Relaxed surfaces of NaAl12 (I4/mmm)

Miller indices refer to the conventional cell with roughly a = 9.3 Å, c = 5.3 Å. A slab's termination, or an adsorbate's site, needn't be the most stable one. Unless it was free, the lattice is the bulk crystal's, which may come from another functional.

A (110) slab (24 Al and 2 Na atoms), relaxed in r2SCAN with the first 13 atoms held:
26
Lattice="5.3365 0 0 2.6683 6.5614 0 0 0 26.4961" pbc="T T F"
Al 5.337 1.706 6.297
Al 2.668 4.855 6.297
Al 2.668 2.252 7.043
Al 5.337 4.31 7.043
Al 1.323 0 7.955
Al 4.014 0 7.955
Al 5.337 2.327 9.014
Al 2.668 4.235 9.014
Al 2.668 1.447 9.828
Al 5.337 5.115 9.828
Na 0 0 11.275
Al 1.334 3.281 11.275
Al 4.002 3.281 11.275
Al 2.668 1.457 12.697
Al 5.337 5.104 12.697
Al 5.337 2.299 13.571
Al 2.668 4.262 13.571
Al 1.334 0 14.52
Al 4.002 0 14.52
Al 2.668 2.324 15.484
Al 5.337 4.237 15.484
Al 5.337 1.497 16.319
Al 2.668 5.065 16.319
Na 2.668 0 17.844
Al 1.334 3.281 17.845
Al 4.002 3.281 17.845

A (110) slab (24 Al and 2 Na atoms), relaxed in r2SCAN with the first 13 atoms held:
26
Lattice="5.3365 0 0 2.6683 6.5614 0 0 0 26.4961" pbc="T T F"
Na 2.668 0 6.111
Al 1.334 3.281 6.122
Al 4.002 3.281 6.122
Al 5.337 1.5 7.652
Al 2.668 5.061 7.652
Al 2.668 2.322 8.485
Al 5.337 4.239 8.485
Al 1.334 0 9.441
Al 4.002 0 9.441
Al 5.337 2.312 10.41
Al 2.668 4.25 10.41
Al 2.668 1.447 11.275
Al 5.337 5.115 11.275
Na 0 0 12.684
Al 1.334 3.281 12.705
Al 4.002 3.281 12.705
Al 2.668 1.407 14.13
Al 5.337 5.155 14.13
Al 5.337 2.326 14.955
Al 2.668 4.236 14.955
Al 1.32 0 16.027
Al 4.017 0 16.027
Al 2.668 2.251 16.917
Al 5.337 4.31 16.917
Al 5.337 1.717 17.674
Al 2.668 4.844 17.674

A (110) slab with O added as an adsorbate (48 Al, 4 Na and 1 O atoms), relaxed in r2SCAN with the first 26 atoms held:
53
Lattice="2.6683 6.5614 0 -8.0048 6.5614 0 0 0 26.4961" pbc="T T F"
Al 0 1.706 6.297
Al -2.668 4.855 6.297
Al -2.668 8.268 6.297
Al -5.337 11.417 6.297
Al -2.668 2.252 7.043
Al 0 4.31 7.043
Al -5.337 8.813 7.043
Al -2.668 10.871 7.043
Al -6.682 6.561 7.955
Al -3.991 6.561 7.955
Al -1.346 6.561 7.955
Al 1.346 6.561 7.955
Al 0 2.327 9.014
Al -2.668 4.235 9.014
Al -2.668 8.888 9.014
Al -5.337 10.796 9.014
Al -5.337 5.115 9.828
Al 0 5.115 9.828
Al -5.337 8.008 9.828
Al 0 8.008 9.828
Na 0 0 11.275
Al -4.002 3.281 11.275
Al -1.334 3.281 11.275
Al 1.334 3.281 11.275
Na -2.668 6.561 11.275
Al -4.002 9.842 11.275
Al -5.345 5.099 12.721
Al -0.002 5.103 12.718
Al -5.346 8.004 12.707
Al 0.013 7.995 12.696
Al -0.03 2.284 13.562
Al -2.655 4.264 13.593
Al -2.655 8.878 13.569
Al -5.343 10.844 13.57
Al -3.99 6.564 14.501
Al -1.339 6.58 14.515
Al -6.67 6.55 14.563
Al 1.33 6.555 14.557
Al -5.32 8.882 15.416
Al -2.677 2.335 15.498
Al -0.046 4.262 15.461
Al -2.638 10.844 15.49
Al -0.016 1.563 16.272
Al -2.688 5.123 16.347
Al -2.65 8.106 16.282
Al -5.346 11.588 16.356
Na 0.007 6.569 17.842
Al 1.297 3.248 17.903
Al -4.034 3.34 17.866
Al -1.336 3.328 17.862
Al -3.999 9.794 17.899
Na -5.36 6.787 18.116
O -5.356 9.076 18.774

A (110) slab with O added as an adsorbate (48 Al, 4 Na and 1 O atoms), relaxed in r2SCAN with the first 26 atoms held:
53
Lattice="2.6683 6.5614 0 -8.0048 6.5614 0 0 0 26.4961" pbc="T T F"
Al 0 1.706 6.297
Al -2.668 4.855 6.297
Al -2.668 8.268 6.297
Al -5.337 11.417 6.297
Al -2.668 2.252 7.043
Al 0 4.31 7.043
Al -5.337 8.813 7.043
Al -2.668 10.871 7.043
Al -6.682 6.561 7.955
Al -3.991 6.561 7.955
Al -1.346 6.561 7.955
Al 1.346 6.561 7.955
Al 0 2.327 9.014
Al -2.668 4.235 9.014
Al -2.668 8.888 9.014
Al -5.337 10.796 9.014
Al -5.337 5.115 9.828
Al 0 5.115 9.828
Al -5.337 8.008 9.828
Al 0 8.008 9.828
Na 0 0 11.275
Al -4.002 3.281 11.275
Al -1.334 3.281 11.275
Al 1.334 3.281 11.275
Na -2.668 6.561 11.275
Al -4.002 9.842 11.275
Al -5.322 5.103 12.693
Al -0.023 5.122 12.681
Al -5.313 8.001 12.681
Al -0.015 8.019 12.693
Al 0.001 2.327 13.579
Al -2.65 4.265 13.574
Al -2.687 8.858 13.574
Al -5.338 10.796 13.579
Al -6.696 6.556 14.441
Al 1.359 6.567 14.441
Al -4.012 6.551 14.508
Al -1.325 6.571 14.508
Al -2.586 2.317 15.496
Al 0.048 4.282 15.465
Al -5.385 8.841 15.465
Al -2.75 10.805 15.496
Al -2.69 5.104 16.317
Al -2.646 8.019 16.317
Al -0.002 1.455 16.409
Al -5.334 11.668 16.409
O 0 0 17.451
Al -4.002 3.281 17.814
Al 1.334 3.281 17.801
Al -1.315 3.411 17.821
Al -4.022 9.712 17.821
Na -5.673 6.545 18.018
Na 0.336 6.578 18.018

A (110) slab with O added as an adsorbate (48 Al, 4 Na and 1 O atoms), relaxed in r2SCAN with the first 26 atoms held:
53
Lattice="2.6683 6.5614 0 -8.0048 6.5614 0 0 0 26.4961" pbc="T T F"
Al -4.002 3.281 6.122
Al -1.334 3.281 6.122
Al 1.334 3.281 6.122
Na -5.337 6.561 6.111
Na 0 6.561 6.111
Al -4.002 9.842 6.122
Al 0 1.5 7.652
Al -2.668 5.061 7.652
Al -2.668 8.062 7.652
Al -5.337 11.623 7.652
Al -2.668 2.322 8.485
Al 0 4.239 8.485
Al -5.337 8.884 8.485
Al -2.668 10.801 8.485
Al -6.671 6.561 9.441
Al -4.002 6.561 9.441
Al -1.334 6.561 9.441
Al 1.334 6.561 9.441
Al 0 2.312 10.41
Al -2.668 4.25 10.41
Al -2.668 8.873 10.41
Al -5.337 10.811 10.41
Al -5.337 5.115 11.275
Al 0 5.115 11.275
Al -5.337 8.008 11.275
Al 0 8.008 11.275
Al -1.326 3.303 12.696
Na -2.666 6.569 12.704
Al -6.665 9.829 12.702
Al -3.998 9.815 12.716
Na -5.325 13.112 12.673
Al -3.993 3.307 12.752
Al 0.067 5.17 14.141
Al -5.382 7.914 14.14
Al 0.088 7.989 14.122
Al -5.407 5.112 14.242
Al -0.003 2.337 14.948
Al -5.367 10.732 14.929
Al -2.543 4.257 14.99
Al -2.646 8.924 15.01
Al -3.87 6.548 15.854
Al -1.245 6.636 15.942
Al 1.456 6.546 16.087
Al -6.569 6.45 16.359
Al -2.616 2.321 16.906
Al -0.087 4.362 16.896
Al -5.203 8.685 16.86
Al -4.981 4.199 17.07
Al 0.033 1.832 17.621
Al -2.547 5.087 17.747
Al -2.576 8.115 17.705
Al -5.443 11.126 17.668
O -3.73 11.72 17.685

A (110) slab (48 Al and 4 Na atoms), relaxed in r2SCAN with the first 26 atoms held:
52
Lattice="2.6683 6.5614 0 -8.0048 6.5614 0 0 0 26.4961" pbc="T T F"
Al 0 1.706 6.297
Al -2.668 4.855 6.297
Al -2.668 8.268 6.297
Al -5.337 11.417 6.297
Al -2.668 2.252 7.043
Al 0 4.31 7.043
Al -5.337 8.813 7.043
Al -2.668 10.871 7.043
Al -6.682 6.561 7.955
Al -3.991 6.561 7.955
Al -1.346 6.561 7.955
Al 1.346 6.561 7.955
Al 0 2.327 9.014
Al -2.668 4.235 9.014
Al -2.668 8.888 9.014
Al -5.337 10.796 9.014
Al -5.337 5.115 9.828
Al 0 5.115 9.828
Al -5.337 8.008 9.828
Al 0 8.008 9.828
Na 0 0 11.275
Al -4.002 3.281 11.275
Al -1.334 3.281 11.275
Al 1.334 3.281 11.275
Na -2.668 6.561 11.275
Al -4.002 9.842 11.275
Al -5.338 5.108 12.708
Al -0.002 5.106 12.709
Al -5.336 8.015 12.706
Al 0.003 8.016 12.708
Al -0.012 2.289 13.578
Al -2.661 4.271 13.577
Al -2.681 8.849 13.575
Al -5.323 10.833 13.576
Al -6.673 6.566 14.524
Al -4.001 6.56 14.523
Al -1.336 6.566 14.521
Al 1.335 6.558 14.525
Al -2.659 2.327 15.474
Al -0.011 4.237 15.475
Al -5.327 8.89 15.474
Al -2.678 10.797 15.47
Al 0.005 1.504 16.317
Al -2.673 5.064 16.317
Al -2.66 8.065 16.317
Al -5.343 11.622 16.318
Al -4.005 3.289 17.843
Al -1.337 3.282 17.846
Al 1.332 3.282 17.843
Na 0 6.565 17.85
Al -4.006 9.839 17.844
Na -5.337 6.581 17.851
